Relaxed structures: amorphous Hf52Ta27La21 oxide

A learned potential made each cell by melting and quenching, and DFT then relaxed it at 0 K.

A cell of the glass, with its volume free (Hf17La7O67Ta9), relaxed in r2SCAN+rVV10:
100
Lattice="10.9615 0 0 0 10.9615 0 0 0 10.9615" pbc="T T T"
O 8.493 3.404 0.037
O 7.927 6.142 0.239
O 2.233 1.024 0.332
Hf 4.235 1.474 0.394
Ta 6.716 4.391 0.369
O 5.561 2.95 0.513
Ta 1.698 3.097 0.479
Ta 9.664 9.704 0.505
Hf 5.609 9.747 0.746
La 10.326 5.852 0.788
O 10.815 2.303 0.862
O 7.635 9.222 0.943
O 1.735 4.72 1.342
O 5.759 5.642 1.503
O 9.904 8.055 1.538
Hf 7.012 7.312 1.672
O 2.993 2.547 1.939
O 4.878 0.264 2.014
Hf 9.154 2.61 2.032
O 5.306 8.358 2.202
O 10.482 10.334 2.172
O 8.155 0.794 2.355
O 7.29 3.493 2.42
La 3.139 6.445 2.436
O 0.563 6.489 2.628
O 9.665 4.487 2.687
O 2.1 8.591 2.96
Hf 0.13 8.43 3.229
O 7.843 6.673 3.262
La 6.297 1.508 3.678
O 0.911 3.172 3.65
Hf 9.415 0.063 3.817
Ta 2.615 2.503 3.889
O 4.513 3.101 3.873
Hf 7.611 4.829 3.924
O 9.512 2.118 3.986
La 3.956 9.661 4.047
Hf 0.24 5.041 4.074
O 2.298 5.358 4.198
O 8.904 9.088 4.263
O 2.431 0.707 4.4
O 4.062 7.411 4.641
O 0.16 10.174 4.696
O 5.874 5.409 4.76
O 0.033 7.184 4.878
O 9.147 4.956 5.183
O 6.889 3.197 5.302
O 6.098 9.064 5.306
O 8.148 0.351 5.467
O 4.951 0.999 5.666
O 2.796 3.194 5.728
Hf 4.906 3.782 5.746
Hf 5.652 7.127 5.847
O 2.476 9.31 5.913
Hf 7.952 9.361 6.022
O 0.347 1.635 6.143
La 2.352 6.677 6.102
Ta 1.315 10.762 6.069
O 0.41 4.956 6.233
La 9.041 2.601 6.274
Hf 9.707 6.64 6.325
O 7.658 7.133 6.325
O 4.429 5.484 6.851
O 9.542 8.533 7.181
O 2.575 0.918 7.298
Hf 1.503 2.727 7.314
Ta 4.629 0.919 7.536
O 0.549 7.041 7.49
O 4.499 3.037 7.65
O 5.354 7.679 7.777
O 0.544 10.334 7.768
O 10.555 3.426 8.031
O 4.551 10.058 7.985
O 6.413 1.39 8.07
O 2.09 4.627 8.13
O 9.338 5.746 8.175
O 7.492 9.787 8.175
O 8.855 1.569 8.416
Ta 0.281 5.307 8.515
Hf 0.075 8.584 8.765
Hf 4.094 4.711 8.861
O 2.269 8.867 8.884
La 7.506 7.26 8.959
Ta 7.528 0.368 9.188
O 0.98 1.742 9.227
Ta 4.155 8.421 9.162
O 3.873 1.128 9.408
O 3.621 6.591 9.449
Hf 2.094 10.952 9.538
O 6.037 4.9 9.62
Hf 10.069 2.377 9.816
O 0.448 6.712 9.85
O 9.335 8.506 9.916
O 0.272 4.16 10.204
O 3.181 3.497 10.292
O 5.745 8.156 10.36
O 0.392 9.916 10.465
O 6.198 0.399 10.577
O 9.015 0.437 10.587
O 3.824 9.806 10.66

A cell of the glass, with its volume free (Hf17La7O67Ta9), relaxed in r2SCAN+rVV10:
100
Lattice="11.0939 0 0 0 11.0939 0 0 0 11.0939" pbc="T T T"
O 1.058 7.488 0.344
O 5.459 0.919 0.365
Hf 8.798 10.047 0.355
O 10.611 1.396 0.543
O 7.838 8.261 0.645
O 9.531 5.609 0.86
O 2.53 5.085 1.019
O 3.018 1.805 1.203
Hf 0.438 5.79 1.193
Hf 7.568 4.664 1.359
O 4.928 9.395 1.378
Ta 3.621 3.562 1.541
Hf 0.706 0.156 1.634
Hf 6.933 1.741 1.592
O 10.414 9.723 1.596
O 2.397 10.218 1.558
Hf 4.179 0.128 1.748
O 5.473 3.798 1.656
La 2.999 7.914 1.738
O 7.845 11.09 1.715
O 8.196 3.04 2.515
O 5.096 6.799 2.493
La 6.736 8.452 2.685
O 0.41 7.325 2.757
O 5.577 1.225 2.964
O 1.046 1.659 3.02
O 0.364 4.707 3.013
O 7.637 5.771 2.98
O 3.023 3.505 3.4
O 2.89 6.158 3.401
Ta 10.563 8.809 3.405
O 8.789 8.689 3.562
O 3.454 0.349 3.744
La 10.147 2.788 3.725
O 0.283 10.539 3.75
Ta 4.646 6.281 4.228
Ta 2.343 1.795 4.467
Hf 1.697 5.009 4.488
O 6.106 9.971 4.52
O 5.65 4.693 4.582
Hf 5.334 0.75 4.895
O 6.362 7.235 4.937
Hf 7.623 5.328 4.976
O 4.024 8.053 4.994
O 1.174 3.203 5.228
O 9.199 6.548 5.265
O 8.753 3.709 5.411
O 10.765 8.806 5.426
O 3.942 2.142 5.535
O 9.873 1.119 5.581
O 1.24 6.746 5.584
O 6.645 1.918 5.763
O 3.491 5.549 5.841
O 1.824 0.585 5.929
Ta 5.84 8.78 6.033
Hf 0.07 10.755 5.965
Ta 10.562 6.95 6.389
O 4.713 10.568 6.541
Hf 2.948 7.418 6.683
Hf 8.443 2.133 6.773
La 4.964 3.801 6.761
O 6.862 5.413 6.866
O 7.439 9.021 6.893
O 2.073 9.315 7.113
O 10.902 5.242 7.18
O 4.782 8.001 7.48
O 7.955 0.404 7.639
Ta 3.179 10.829 7.714
O 10.133 7.974 7.856
O 10.613 10.614 7.963
O 7.134 3.173 8.148
O 2.541 3.926 8.134
O 10.003 2.391 8.333
O 4.186 1.556 8.36
O 2.296 6.796 8.449
Hf 8.689 9.724 8.355
O 1.747 0.854 8.546
Hf 6.992 5.157 8.843
Hf 10.773 4.246 8.862
O 4.939 5.272 8.954
O 7.511 7.245 8.958
Ta 2.705 2.498 9.23
O 3.678 9.96 9.216
O 9.077 5.126 9.328
La 6.557 1.263 9.444
La 0.97 8.641 9.469
Ta 10.918 1.002 9.702
O 7.21 9.967 9.794
O 9.136 0.28 9.927
O 0.873 2.699 9.922
Hf 3.053 5.554 9.888
La 5.561 8.288 9.919
O 9.713 8.726 10.087
O 0.785 5.251 10.211
O 3.636 3.532 10.528
Hf 8.773 6.931 10.482
O 0.814 10.698 10.566
O 3.76 7.152 10.765
O 6.99 5.816 10.92
O 7.38 2.912 11.083

A cell of the glass, with its volume free (Hf17La7O67Ta9), relaxed in r2SCAN+rVV10:
100
Lattice="11.1985 0 0 0 11.1985 0 0 0 11.1985" pbc="T T T"
O 2.591 5.176 0.074
O 9.538 2.946 0.215
O 1.083 2.807 0.79
O 6.9 2.514 0.893
O 8.482 9.933 0.924
Ta 0.984 4.624 1.106
O 8.259 6.105 1.188
O 3.849 7.667 1.276
O 10.944 7.559 1.441
O 10.456 0.496 1.536
Hf 8.207 3.944 1.474
O 3.917 2.807 1.695
La 2.433 0.909 1.873
Hf 10.285 9.598 1.918
La 7.613 0.657 2.201
O 10.444 4.53 2.18
O 6.098 4.577 2.504
O 1.74 5.401 2.655
Hf 9.739 6.551 2.683
O 4.142 10.783 2.817
O 8.683 2.654 2.957
O 0.754 10.137 3.027
O 9.194 8.308 3.295
La 3.785 8.413 3.269
O 0.936 1.803 3.527
Hf 4.705 3.312 3.465
O 9.227 10.773 3.528
O 8.395 5.208 3.62
O 5.943 1.766 3.664
O 5.798 7.273 3.695
Ta 6.562 5.67 4.104
O 6.471 10.409 4.081
O 3.451 1.658 4.175
Hf 10.945 0.233 4.271
Hf 9.829 3.604 4.303
O 10.924 6.063 4.3
Ta 4.955 0.231 4.464
O 2.934 4.04 4.467
Ta 1.525 5.527 4.615
O 2.682 6.976 4.855
O 5.538 4.452 5.021
Ta 1.934 2.426 5.089
O 0.542 3.773 5.123
O 10.011 1.831 5.244
La 8.168 9.41 5.268
O 3.844 10.095 5.39
O 1.346 0.658 5.826
O 10.411 10.206 5.849
O 8.886 4.337 5.949
O 7.212 6.587 5.955
O 5.036 1.251 6.238
O 1.457 8.664 6.277
O 9.683 7.394 6.41
O 7.909 0.271 6.624
O 1.493 5.568 6.645
O 4.548 6.696 6.673
Hf 2.41 10.36 6.749
O 2.548 2.759 6.98
Ta 8.844 5.854 7.001
Hf 2.649 7.157 7.105
O 6.186 9.106 7.141
Hf 10.899 8.765 7.317
Hf 6.737 1.623 7.372
La 10.054 0.81 7.535
Ta 6.034 7.312 7.508
Ta 3.947 2.042 8.099
O 5.445 3.192 8.114
O 3.28 8.948 8.144
O 8.335 2.527 8.212
O 0.818 10.343 8.235
O 3.284 0.187 8.293
O 9.351 9.615 8.292
O 9.948 5.139 8.38
O 7.49 6.24 8.422
O 0.408 7.412 8.587
O 5.654 0.758 8.791
La 1.458 4.453 8.787
O 2.985 6.166 8.835
Hf 5.11 9.954 9.009
O 11.014 2.576 9.191
O 5.454 7.724 9.326
Hf 9.275 3.614 9.518
O 3.225 2.776 9.63
O 6.946 9.876 9.878
Hf 2.033 9.957 9.892
O 9.434 0.443 9.986
Ta 8.784 9.815 10.182
O 8.951 7.752 10.273
O 7.698 4.527 10.48
Hf 7.31 6.455 10.607
Hf 11.07 7.483 10.553
O 3.931 10.035 10.553
Hf 3.639 6.861 10.736
O 1.862 8.097 10.657
O 11.196 5.394 10.81
O 1.49 0.349 10.942
O 10.799 9.495 10.917
La 5.114 3.549 11.034
O 5.432 5.839 11.012
Hf 10.903 1.399 11.085

A cell of the glass, with its volume free (Hf17La7O67Ta9), relaxed in r2SCAN+rVV10:
100
Lattice="10.9249 0 0 0 10.9249 0 0 0 10.9249" pbc="T T T"
O 2.525 6.066 0.027
O 5.445 8.601 0.002
Ta 8.824 10.447 0.02
Hf 4.993 2.864 0.126
O 5.315 0.654 0.235
O 8.693 1.511 0.231
O 8.589 5.691 0.28
O 2.704 8.857 0.388
O 1.258 0.559 0.531
Hf 8.706 3.599 0.545
Ta 4.365 9.982 0.677
O 10.311 9.468 0.817
La 5.883 6.158 0.902
O 6.804 3.6 1.005
Hf 9.571 7.334 1.393
O 4.014 4.644 1.61
O 0.937 7.576 1.688
O 7.888 10.379 1.703
Hf 1.237 9.733 1.806
O 9.956 3.325 2.049
O 7.455 7.511 1.982
O 4.821 2.299 2.104
Hf 2.491 6.198 2.07
O 3.228 10.54 2.166
La 1.137 2.204 2.301
O 3.984 7.535 2.457
O 5.595 9.696 2.573
La 7.006 1.428 2.684
O 9.642 5.845 2.742
O 1.253 4.773 2.796
O 0.283 0.196 2.943
O 9.371 8.644 3.12
Ta 7.464 9.03 3.12
Ta 4.52 3.783 3.305
O 6.07 4.837 3.478
O 1.83 9.072 3.741
Hf 3.855 9.178 3.73
O 2.892 2.766 3.942
Ta 9.749 4.338 3.872
O 3.367 5.471 3.942
O 8.254 3.013 4.017
O 0.238 3.017 4.432
O 7.793 10.641 4.391
O 5.666 2.205 4.468
La 10.644 9.858 4.728
Hf 1.741 4.433 4.803
O 7.004 8.289 4.884
O 8.413 5.178 5.07
O 4.313 10.718 5.113
Hf 6.793 3.889 5.255
O 10.916 5.317 5.302
O 4.557 3.968 5.478
O 4.054 8.072 5.461
O 1.908 0.827 5.584
Hf 3.857 1.74 5.567
O 9.892 7.51 5.705
Hf 4.226 6.106 5.753
O 2.153 6.109 6.112
Hf 8.012 6.89 6.088
O 6.197 5.873 6.172
Hf 7.253 10.051 6.285
O 2.197 3.331 6.514
O 10.02 2.008 6.642
Ta 0.424 6.732 6.749
O 0.945 8.761 6.681
Ta 0.899 1.916 6.844
O 9.289 10.221 6.792
La 3.189 9.68 7.064
O 6.726 0.778 7.176
O 6.988 3.539 7.201
O 7.601 8.397 7.437
O 3.926 1.211 7.537
O 4.231 5.54 7.684
O 1.122 0.169 7.824
O 8.13 5.834 7.832
O 0.114 5.339 8.04
O 5.419 9.566 7.952
Ta 10.643 9.578 8.117
Hf 6.086 5.034 8.281
O 10.159 7.741 8.257
La 8.466 1.908 8.37
O 1.969 7.064 8.57
O 1.08 2.479 8.716
Hf 5.431 0.583 8.85
La 2.537 4.556 8.927
Hf 9.454 5.841 9.277
Hf 6.749 8.554 9.282
O 9.885 10.885 9.329
O 6.161 2.355 9.424
O 6.444 6.599 9.525
O 1.071 9.373 9.509
O 9.265 3.829 9.559
O 7.263 10.589 9.624
Hf 1.966 0.883 9.701
O 3.637 10.607 9.702
O 4.931 4.569 9.944
Ta 1.531 7.633 10.295
O 3.113 2.454 10.369
O 8.409 8.492 10.492
O 10.742 6.817 10.579

A cell of the glass, with its volume free (Hf17La7O67Ta9), relaxed in r2SCAN+rVV10:
100
Lattice="11.1258 0 0 0 11.1258 0 0 0 11.1258" pbc="T T T"
O 0.682 1.4 0.032
O 6.512 0.939 0.521
O 6.813 6.146 0.484
O 4.273 5.324 0.677
O 10.61 3.601 0.799
O 1.704 10.12 1.041
Hf 6.875 10.14 1.034
Hf 10.552 5.59 1.144
O 9.354 7.421 1.178
La 8.157 2.492 1.271
O 4.717 10.02 1.313
O 2.291 3.29 1.466
O 3.923 1.346 1.649
Ta 0.519 2.282 1.784
La 4.42 7.516 1.885
Ta 7.71 6.751 2.013
O 8.414 10.703 2.049
O 6.739 8.371 2.052
La 0.148 8.77 2.223
O 8.793 4.964 2.288
Ta 3.11 10.602 2.253
O 10.1 1.513 2.5
O 0.544 6.468 2.51
O 1.634 0.897 2.631
O 2.641 8.964 3.032
Hf 3.024 2.413 3.272
O 6.489 5.858 3.318
O 7.671 1.627 3.533
O 0.978 3.338 3.493
O 4.741 3.377 3.541
O 3.752 6.044 3.489
Ta 9.105 0.293 3.799
O 8.7 7.019 3.839
O 10.071 9.749 3.865
O 3.694 0.431 3.981
O 5.084 8.685 4.135
Ta 4.985 5.014 4.482
Ta 8.295 5.217 4.524
La 1.659 6.068 4.739
O 9.74 4.113 4.82
O 10.227 1.219 5.163
O 6.786 4.171 5.162
O 2.104 2.09 5.276
O 8.201 10.863 5.417
Hf 0.183 2.965 5.497
La 6.681 1.695 5.605
O 3.556 4.684 5.646
O 0.173 7.515 5.684
La 9.072 8.488 5.755
Ta 3.262 0.63 5.893
Ta 4.734 8.48 5.863
O 5.382 6.505 5.996
O 2.907 7.881 5.963
O 4.568 2.059 6.188
O 8.343 6.1 6.23
O 4.748 10.48 6.411
O 0.971 4.505 6.525
O 2.18 10.313 6.517
O 6.576 8.526 6.786
O 10.66 9.838 6.81
Hf 1.111 8.568 7.1
Hf 9.761 0.458 7.157
O 8.187 2.041 7.384
O 11.054 2.121 7.368
La 3.05 3.538 7.542
Hf 6.787 6.47 7.497
O 2.945 1.192 7.821
O 4.358 8.662 8.132
O 8.246 10.518 8.075
O 1.94 6.734 8.209
O 6.645 4.63 8.336
O 10.739 7.587 8.549
Hf 3.53 10.533 8.51
O 8.027 7.681 8.572
Hf 6.783 9.487 8.644
O 9.984 4.147 8.688
Hf 8.169 3.336 8.884
O 10.88 0.333 8.988
Hf 0.257 5.663 9.001
O 1.891 9.362 8.966
O 5.574 6.833 9.22
Ta 3.573 7.216 9.153
O 3.738 5.234 9.262
Hf 11.006 2.343 9.436
O 1.442 3.716 9.387
O 5.396 10.887 9.373
O 9.136 2.105 10.145
Hf 9.381 7.973 10.078
O 2.986 0.219 10.271
O 4.312 3.043 10.297
Hf 5.666 4.995 10.327
Hf 0.959 10.556 10.34
O 9.843 6.035 10.365
O 7.068 3.6 10.639
O 7.61 9.232 10.551
O 3.353 7.789 10.839
Hf 4.643 1.19 10.935
O 1.14 5.71 10.92
O 10.687 9.245 10.931
Hf 2.721 4.37 10.992
